Relaxed crystal structures

Sc2Bi (I4/mmm), relaxed in PBE:
{"group": "I4/mmm", "cell": {"a": 4.313, "c": 16.046}, "sites": [["Sc", "4c", 0, 0.5, 0], ["Sc", "4e", 0, 0, 0.172], ["Bi", "4e", 0, 0, 0.3597]]}

YZrBi (I4/mmm), relaxed in PBE:
{"group": "I4/mmm", "cell": {"a": 4.341, "c": 16.981}, "sites": [["Zr", "4c", 0, 0.5, 0], ["Y", "4e", 0, 0, 0.176], ["Bi", "4e", 0, 0, 0.366]]}

Pd2Bi (I4/mmm), relaxed in PBE:
{"group": "I4/mmm", "cell": {"a": 4.131, "c": 13.839}, "sites": [["Pd", "4c", 0, 0.5, 0], ["Pd", "4e", 0, 0, 0.1395], ["Bi", "4e", 0, 0, 0.3446]]}

PdPtBi (I4/mmm), relaxed in PBE:
{"group": "I4/mmm", "cell": {"a": 4.075, "c": 14.303}, "sites": [["Pd", "4c", 0, 0.5, 0], ["Pt", "4e", 0, 0, 0.1347], ["Bi", "4e", 0, 0, 0.3351]]}
